Relaxed structures: R-3m Bi2Te3(0001) on Pnma CaTiO3(010)

5 cells of Bi2Te3(0001) on 3 of CaTiO3(010), with [10-10] along [101]; the film is strained by +4.5% and +0.3% in the plane and −2.9% along its normal. The learned potential PET-MAD placed the film on the substrate, for up to three pairs of terminations. DFT then relaxed up to 6 Å on each side of the interface, with the rest of the substrate held and the rest of the film rigid, and the same atoms of each slab alone.

The interface (30 Bi, 30 Ca, 90 O, 45 Te and 30 Ti atoms), relaxed in r2SCAN+rVV10:
225
Lattice="5.3625 5.4441 0 -10.725 5.4441 0 0 0 61.44" pbc="T T F"
O -1.513 1.161 6.672
O -6.528 3.883 6.669
O -1.165 3.883 6.669
O -6.876 6.605 6.672
O -1.513 6.605 6.672
O -6.528 9.327 6.669
Ti -0.1 0.09 7.028
Ti -2.58 2.813 7.028
Ti -5.463 5.534 7.028
Ti -0.1 5.534 7.028
Ti -7.942 8.257 7.028
Ti -2.58 8.257 7.028
O 1.206 1.425 7.193
O -3.883 4.148 7.195
O 1.479 4.148 7.195
O -4.157 6.869 7.193
O 1.206 6.869 7.193
O -3.883 9.592 7.195
Ca -5.271 2.899 8.697
Ca 0.092 2.899 8.697
Ca -8.133 5.622 8.697
Ca -2.771 5.622 8.697
Ca 2.592 5.622 8.697
Ca -5.271 8.343 8.697
O -2.247 2.633 8.834
O -5.794 5.353 8.833
O -0.431 5.353 8.833
O 4.931 5.353 8.833
O -7.61 8.077 8.834
O -2.247 8.077 8.834
O 1.131 1.59 10.409
O -3.81 4.312 10.41
O 1.552 4.312 10.41
O -4.232 7.034 10.409
O 1.131 7.034 10.409
O -3.81 9.756 10.41
Ti -2.694 2.654 10.749
Ti -8.056 8.098 10.749
Ti -2.694 8.098 10.749
Ti -5.349 5.375 10.75
Ti 0.013 5.375 10.75
Ti -5.349 10.819 10.75
O -1.549 1.172 11.052
O -6.492 3.894 11.053
O -1.13 3.894 11.053
O -6.912 6.616 11.052
O -1.549 6.616 11.052
O -6.492 9.338 11.053
Ca -0.044 2.497 12.619
O -3.089 2.821 12.619
O 2.273 2.821 12.619
Ca -8 5.219 12.619
Ca -2.637 5.219 12.619
Ca 2.725 5.219 12.619
O -10.317 5.543 12.619
O -4.954 5.543 12.619
O 0.408 5.543 12.619
Ca -5.406 7.941 12.619
Ca -0.044 7.941 12.619
O -3.089 8.265 12.619
O -1.559 1.143 14.22
O -6.485 3.865 14.22
O -1.122 3.865 14.22
O -6.922 6.587 14.22
O -1.559 6.587 14.22
O -6.485 9.309 14.22
Ti 0 0 14.524
Ti -2.681 2.722 14.524
Ti 2.681 2.722 14.524
Ti -5.362 5.444 14.524
Ti 0 5.444 14.524
Ti -2.681 8.166 14.524
O 1.122 1.579 14.828
O -3.803 4.302 14.828
O 1.559 4.302 14.828
O -4.24 7.024 14.828
O 1.122 7.024 14.828
O -3.803 9.746 14.828
O -2.273 2.623 16.429
Ca -5.319 2.947 16.429
Ca 0.044 2.947 16.429
O -5.771 5.345 16.429
O -0.408 5.345 16.429
O 4.954 5.345 16.429
Ca -8.088 5.669 16.429
Ca -2.725 5.669 16.429
Ca 2.637 5.669 16.429
O -7.636 8.067 16.429
O -2.273 8.067 16.429
Ca -5.319 8.391 16.429
O 1.122 1.579 18.03
O -3.803 4.302 18.03
O 1.559 4.302 18.03
O -4.24 7.024 18.03
O 1.122 7.024 18.03
O -3.803 9.746 18.03
Ti 0 0 18.334
Ti -2.681 2.722 18.334
Ti 2.681 2.722 18.334
Ti -5.362 5.444 18.334
Ti 0 5.444 18.334
Ti -2.681 8.166 18.334
O -1.559 1.143 18.638
O -6.485 3.865 18.638
O -1.122 3.865 18.638
O -6.922 6.587 18.638
O -1.559 6.587 18.638
O -6.485 9.309 18.638
Ca -0.024 2.5 20.2
O -3.081 2.824 20.222
O 2.288 2.824 20.223
Ca -8.013 5.22 20.201
Ca -2.649 5.224 20.201
Ca 2.712 5.221 20.203
O -10.327 5.544 20.221
O -4.959 5.546 20.222
O 0.397 5.542 20.223
Ca -5.396 7.945 20.203
Ca -0.031 7.941 20.2
O -3.081 8.261 20.221
O -1.586 1.102 21.859
O -6.457 3.825 21.856
O -1.087 3.818 21.862
O -6.947 6.543 21.855
O -1.591 6.542 21.869
O -6.452 9.267 21.87
Ti 0.002 0.06 22.184
Ti -2.677 2.785 22.176
Ti 2.691 2.778 22.189
Ti -5.356 5.508 22.18
Ti 0 5.501 22.186
Ti -2.68 8.226 22.182
O 1.095 1.612 22.412
O -3.76 4.341 22.41
O 1.593 4.33 22.422
O -4.278 7.062 22.422
O 1.091 7.054 22.407
O -3.771 9.779 22.408
Ca -5.437 2.994 23.823
Ca -0.069 2.986 23.832
Ca -7.951 5.702 23.829
Ca 2.755 5.728 23.836
Ca -2.607 5.727 23.853
Ca -5.428 8.451 23.858
O -2.338 2.594 24.03
O -5.703 5.306 24.029
O -0.354 5.317 24.033
O 5.014 5.327 24.033
O -7.678 8.027 24.034
O -2.335 8.05 24.029
Te -4.457 6.746 26.939
Te -1.234 3.489 27
Te 3.028 4.567 27.009
Te -8.791 5.654 27.042
Te -0.155 7.799 27.064
Bi -2.695 8.557 28.635
Bi -0.572 0.991 28.664
Bi -3.746 4.222 28.685
Bi 0.569 5.265 28.672
Bi -6.938 7.461 28.654
Te 1.334 2.821 30.645
Te -6.19 5.027 30.624
Te -5.125 9.364 30.643
Te -2.981 1.784 30.651
Te -1.918 6.119 30.661
Bi -1.163 3.627 32.652
Bi 3.127 4.716 32.652
Bi -8.67 5.805 32.652
Bi -4.38 6.894 32.652
Bi -0.09 7.982 32.652
Te -0.438 1.104 34.316
Te -3.655 4.371 34.316
Te 0.635 5.459 34.316
Te -6.873 7.637 34.316
Te -2.583 8.726 34.316
Te -2.97 1.759 37.24
Te 1.32 2.848 37.24
Te -6.188 5.026 37.24
Te -1.898 6.115 37.24
Te -5.115 9.381 37.24
Bi -1.171 3.598 38.902
Bi 3.119 4.687 38.902
Bi -8.679 5.775 38.902
Bi -4.389 6.864 38.902
Bi -0.099 7.953 38.902
Te -0.454 1.068 40.889
Te -3.671 4.334 40.889
Te 0.619 5.423 40.889
Te -6.889 7.601 40.889
Te -2.599 8.689 40.889
Bi -2.95 1.812 42.876
Bi 1.34 2.901 42.876
Bi -6.168 5.079 42.876
Bi -1.878 6.168 42.876
Bi -5.095 9.434 42.876
Te -1.153 3.645 44.54
Te 3.137 4.734 44.54
Te -8.66 5.822 44.54
Te -4.37 6.911 44.54
Te -0.08 8 44.54
Te -0.468 1.034 47.465
Te -3.685 4.3 47.465
Te 0.605 5.389 47.465
Te -6.903 7.566 47.465
Te -2.613 8.655 47.465
Bi -2.959 1.783 49.126
Bi 1.331 2.872 49.126
Bi -6.176 5.05 49.126
Bi -1.886 6.138 49.126
Bi -5.104 9.405 49.126
Te -1.148 3.647 51.113
Te 3.142 4.736 51.113
Te -8.656 5.825 51.113
Te -4.366 6.914 51.113
Te -0.076 8.003 51.113
Bi -0.415 1.149 53.138
Bi -3.632 4.415 53.138
Bi 0.658 5.504 53.138
Bi -6.85 7.682 53.138
Bi -2.56 8.771 53.138
Te -2.903 1.907 54.792
Te 1.387 2.996 54.792
Te -6.12 5.173 54.792
Te -1.83 6.262 54.792
Te -5.048 9.528 54.792

The strained slab of R-3m Bi2Te3(0001) alone (30 Bi and 45 Te atoms), relaxed in r2SCAN+rVV10:
75
Lattice="5.3625 5.4441 0 -10.725 5.4441 0 0 0 40.96" pbc="T T F"
Te -1.215 3.507 6.589
Te 3.075 4.595 6.588
Te -8.723 5.684 6.588
Te -4.433 6.773 6.589
Te -0.143 7.862 6.589
Bi -0.484 1.003 8.24
Bi -3.701 4.269 8.24
Bi 0.589 5.358 8.24
Bi -6.919 7.536 8.24
Bi -2.628 8.625 8.24
Te -2.968 1.765 10.239
Te 1.322 2.854 10.239
Te -6.185 5.032 10.239
Te -1.895 6.12 10.239
Te -5.113 9.387 10.239
Bi -1.154 3.64 12.237
Bi 3.135 4.729 12.237
Bi -8.662 5.818 12.237
Bi -4.372 6.907 12.237
Bi -0.082 7.996 12.237
Te -0.43 1.117 13.902
Te -3.647 4.384 13.902
Te 0.643 5.473 13.902
Te -6.865 7.65 13.902
Te -2.575 8.739 13.902
Te -2.962 1.773 16.826
Te 1.328 2.861 16.826
Te -6.18 5.039 16.826
Te -1.89 6.128 16.826
Te -5.107 9.394 16.826
Bi -1.163 3.611 18.488
Bi 3.127 4.7 18.488
Bi -8.671 5.789 18.488
Bi -4.381 6.877 18.488
Bi -0.091 7.966 18.488
Te -0.446 1.081 20.475
Te -3.663 4.347 20.475
Te 0.627 5.436 20.475
Te -6.881 7.614 20.475
Te -2.591 8.703 20.475
Bi -2.942 1.826 22.462
Bi 1.348 2.914 22.462
Bi -6.159 5.092 22.462
Bi -1.869 6.181 22.462
Bi -5.087 9.447 22.462
Te -1.145 3.658 24.126
Te 3.145 4.747 24.126
Te -8.652 5.835 24.126
Te -4.362 6.924 24.126
Te -0.072 8.013 24.126
Te -0.46 1.047 27.05
Te -3.677 4.313 27.05
Te 0.613 5.402 27.05
Te -6.895 7.58 27.05
Te -2.605 8.668 27.05
Bi -2.951 1.796 28.712
Bi 1.339 2.885 28.712
Bi -6.168 5.063 28.712
Bi -1.878 6.152 28.712
Bi -5.096 9.418 28.712
Te -1.14 3.661 30.698
Te 3.15 4.75 30.698
Te -8.648 5.838 30.698
Te -4.358 6.927 30.698
Te -0.067 8.016 30.698
Bi -0.407 1.162 32.723
Bi -3.624 4.428 32.723
Bi 0.666 5.517 32.723
Bi -6.842 7.695 32.723
Bi -2.552 8.784 32.723
Te -2.894 1.92 34.378
Te 1.395 3.009 34.378
Te -6.112 5.186 34.378
Te -1.822 6.275 34.378
Te -5.039 9.542 34.378

The interface (30 Bi, 30 Ca, 90 O, 45 Te and 30 Ti atoms), relaxed in r2SCAN+rVV10:
225
Lattice="5.3625 5.4441 0 -10.725 5.4441 0 0 0 61.44" pbc="T T F"
O -2.336 2.587 6.749
O -5.704 5.307 6.749
O -0.342 5.307 6.749
O 5.021 5.307 6.749
O -7.698 8.031 6.749
O -2.336 8.031 6.749
Ca -5.448 2.984 6.959
Ca -0.086 2.984 6.959
Ca -7.951 5.703 6.958
Ca -2.589 5.703 6.958
Ca 2.774 5.703 6.958
Ca -5.448 8.428 6.959
O 1.096 1.595 8.365
O -3.775 4.319 8.365
O 1.587 4.319 8.365
O -4.266 7.04 8.365
O 1.096 7.04 8.365
O -3.775 9.763 8.365
Ti 0.003 0.055 8.601
Ti -2.681 2.776 8.6
Ti 2.682 2.776 8.6
Ti -5.36 5.499 8.601
Ti 0.003 5.499 8.601
Ti -2.681 8.22 8.6
O -1.587 1.091 8.914
O -6.455 3.814 8.912
O -1.092 3.814 8.912
O -6.95 6.536 8.914
O -1.587 6.536 8.914
O -6.455 9.259 8.912
Ca -0.026 2.506 10.586
O -3.077 2.821 10.561
O 2.286 2.821 10.561
Ca -8.017 5.226 10.586
Ca -2.654 5.226 10.586
Ca 2.709 5.226 10.586
O -10.329 5.543 10.56
O -4.966 5.543 10.56
O 0.396 5.543 10.56
Ca -5.388 7.95 10.586
Ca -0.026 7.95 10.586
O -3.077 8.265 10.561
O -1.559 1.143 12.143
O -6.485 3.865 12.143
O -1.122 3.865 12.143
O -6.922 6.587 12.143
O -1.559 6.587 12.143
O -6.485 9.309 12.143
Ti 0 0 12.447
Ti -2.681 2.722 12.447
Ti 2.681 2.722 12.447
Ti -5.362 5.444 12.447
Ti 0 5.444 12.447
Ti -2.681 8.166 12.447
O 1.122 1.579 12.751
O -3.803 4.302 12.751
O 1.559 4.302 12.751
O -4.24 7.024 12.751
O 1.122 7.024 12.751
O -3.803 9.746 12.751
O -2.273 2.623 14.352
Ca -5.319 2.947 14.352
Ca 0.044 2.947 14.352
O -5.771 5.345 14.352
O -0.408 5.345 14.352
O 4.954 5.345 14.352
Ca -8.088 5.669 14.352
Ca -2.725 5.669 14.352
Ca 2.637 5.669 14.352
O -7.636 8.067 14.352
O -2.273 8.067 14.352
Ca -5.319 8.391 14.352
O 1.122 1.579 15.953
O -3.803 4.302 15.953
O 1.559 4.302 15.953
O -4.24 7.024 15.953
O 1.122 7.024 15.953
O -3.803 9.746 15.953
Ti 0 0 16.257
Ti -2.681 2.722 16.257
Ti 2.681 2.722 16.257
Ti -5.362 5.444 16.257
Ti 0 5.444 16.257
Ti -2.681 8.166 16.257
O -1.559 1.143 16.561
O -6.485 3.865 16.561
O -1.122 3.865 16.561
O -6.922 6.587 16.561
O -1.559 6.587 16.561
O -6.485 9.309 16.561
Ca -0.044 2.497 18.162
O -3.089 2.821 18.162
O 2.273 2.821 18.162
Ca -8 5.219 18.162
Ca -2.637 5.219 18.162
Ca 2.725 5.219 18.162
O -10.317 5.543 18.162
O -4.954 5.543 18.162
O 0.408 5.543 18.162
Ca -5.406 7.941 18.162
Ca -0.044 7.941 18.162
O -3.089 8.265 18.162
O -1.544 1.175 19.722
O -6.49 3.893 19.733
O -1.131 3.901 19.721
O -6.913 6.62 19.742
O -1.543 6.617 19.739
O -6.492 9.336 19.725
Ti -2.696 2.656 20.035
Ti -5.35 5.381 20.043
Ti 0.002 5.377 20.044
Ti -8.064 8.106 20.049
Ti -2.696 8.111 20.044
Ti -5.354 10.819 20.031
O 1.131 1.59 20.388
O -3.809 4.315 20.369
O 1.553 4.311 20.378
O -4.229 7.034 20.374
O 1.139 7.032 20.385
O -3.802 9.76 20.369
O -2.235 2.663 21.94
O 4.922 5.33 21.937
O -0.418 5.345 21.977
O -5.789 5.366 21.959
O -7.625 8.099 21.979
O -2.252 8.076 21.958
Ca -5.289 2.903 22.079
Ca 0.103 2.909 22.114
Ca -8.118 5.639 22.084
Ca -2.762 5.632 22.077
Ca 2.577 5.619 22.093
Ca -5.284 8.325 22.079
O -3.888 4.152 23.54
O -3.894 9.605 23.534
O 1.201 1.425 23.602
O 1.48 4.156 23.634
O -4.16 6.88 23.593
O 1.188 6.889 23.598
Ti -0.088 0.073 23.726
Ti -2.593 2.813 23.734
Ti -5.444 5.53 23.778
Ti -0.102 5.542 23.805
Ti -7.943 8.265 23.809
Ti -2.597 8.261 23.774
O -1.537 1.146 24.01
O -6.534 3.88 24.113
O -1.184 3.874 24.147
O -6.868 6.596 24.114
O -1.539 6.606 24.112
O -6.51 9.331 24.145
Te -4.509 4.657 26.9
Te -3.444 8.957 26.915
Te -1.246 1.387 26.992
Te -0.153 5.677 26.995
Te -7.788 7.919 26.991
Bi -3.75 2.104 28.633
Bi -6.979 5.349 28.557
Bi -2.732 6.485 28.567
Bi -5.942 9.765 28.613
Bi 0.512 3.195 28.659
Te -1.981 4.007 30.636
Te 2.356 5.114 30.602
Te -9.45 6.13 30.62
Te -5.167 7.226 30.578
Te -0.887 8.35 30.582
Bi -1.211 1.508 32.599
Bi -4.429 4.774 32.599
Bi -0.139 5.863 32.599
Bi -7.646 8.041 32.599
Bi -3.356 9.129 32.599
Te -3.704 2.251 34.264
Te 0.586 3.34 34.264
Te -6.922 5.518 34.264
Te -2.631 6.606 34.264
Te -5.849 9.873 34.264
Te -1.947 3.995 37.188
Te 2.344 5.084 37.188
Te -9.454 6.173 37.188
Te -5.164 7.262 37.188
Te -0.874 8.351 37.188
Bi -1.22 1.478 38.85
Bi -4.438 4.745 38.85
Bi -0.147 5.833 38.85
Bi -7.655 8.011 38.85
Bi -3.365 9.1 38.85
Te -3.72 2.215 40.836
Te 0.57 3.303 40.836
Te -6.937 5.481 40.836
Te -2.647 6.57 40.836
Te -5.865 9.836 40.836
Bi -1.926 4.048 42.823
Bi 2.364 5.137 42.823
Bi -9.434 6.226 42.823
Bi -5.144 7.315 42.823
Bi -0.854 8.404 42.823
Te -1.201 1.525 44.488
Te -4.419 4.792 44.488
Te -0.129 5.88 44.488
Te -7.637 8.058 44.488
Te -3.346 9.147 44.488
Te -3.734 2.18 47.412
Te 0.556 3.269 47.412
Te -6.952 5.447 47.412
Te -2.662 6.536 47.412
Te -5.879 9.802 47.412
Bi -1.935 4.019 49.074
Bi 2.355 5.108 49.074
Bi -9.443 6.197 49.074
Bi -5.153 7.285 49.074
Bi -0.862 8.374 49.074
Te -1.197 1.528 51.06
Te -4.414 4.795 51.06
Te -0.124 5.883 51.06
Te -7.632 8.061 51.06
Te -3.342 9.15 51.06
Bi -3.681 2.296 53.085
Bi 0.609 3.385 53.085
Bi -6.898 5.562 53.085
Bi -2.608 6.651 53.085
Bi -5.826 9.918 53.085
Te -1.879 4.143 54.74
Te 2.411 5.231 54.74
Te -9.386 6.32 54.74
Te -5.096 7.409 54.74
Te -0.806 8.498 54.74
